Relaxed structures from a DFT study of the gas-phase abstraction RhCl(CO)2 + CH3 → Rh(CO)2 + CH3Cl

They can include metastable forms and fragments. Learned potentials proposed many of the starting structures.

A free molecule (2 C, 2 O and 1 Rh atoms, doublet), relaxed in ωB97X-D3(BJ):
5
pbc="F F F"
Rh 0 -0.016 0.007
C -0.293 0.815 1.743
O -0.463 1.308 2.755
C 0.292 -0.822 -1.74
O 0.464 -1.285 -2.765

The reactants' complex (3 C, 1 Cl, 3 H, 2 O and 1 Rh atoms, doublet), relaxed in ωB97X-D3(BJ):
10
pbc="F F F"
Rh 0.665 0.174 0.279
C 1.478 -0.284 -1.441
O 1.953 -0.508 -2.441
C -0.205 0.696 1.953
O -0.699 1.037 2.91
Cl 2.281 1.802 0.611
C -1.127 -0.592 -0.388
H -1.236 -0.561 -1.482
H -1.104 -1.653 -0.068
H -2.005 -0.111 0.067

The reactants' complex (3 C, 1 Cl, 3 H, 2 O and 1 Rh atoms, doublet), relaxed in ωB97X-D3(BJ):
10
pbc="F F F"
Rh -0.08 0.365 0.313
C -0.641 2.118 1.25
O -0.915 3.045 1.832
C -0.709 0.701 -1.45
O -1.07 0.866 -2.514
Cl 0.761 -0.255 2.384
C 0.566 -1.457 -0.393
H 0.406 -1.656 -1.463
H 1.641 -1.511 -0.164
H 0.041 -2.218 0.205
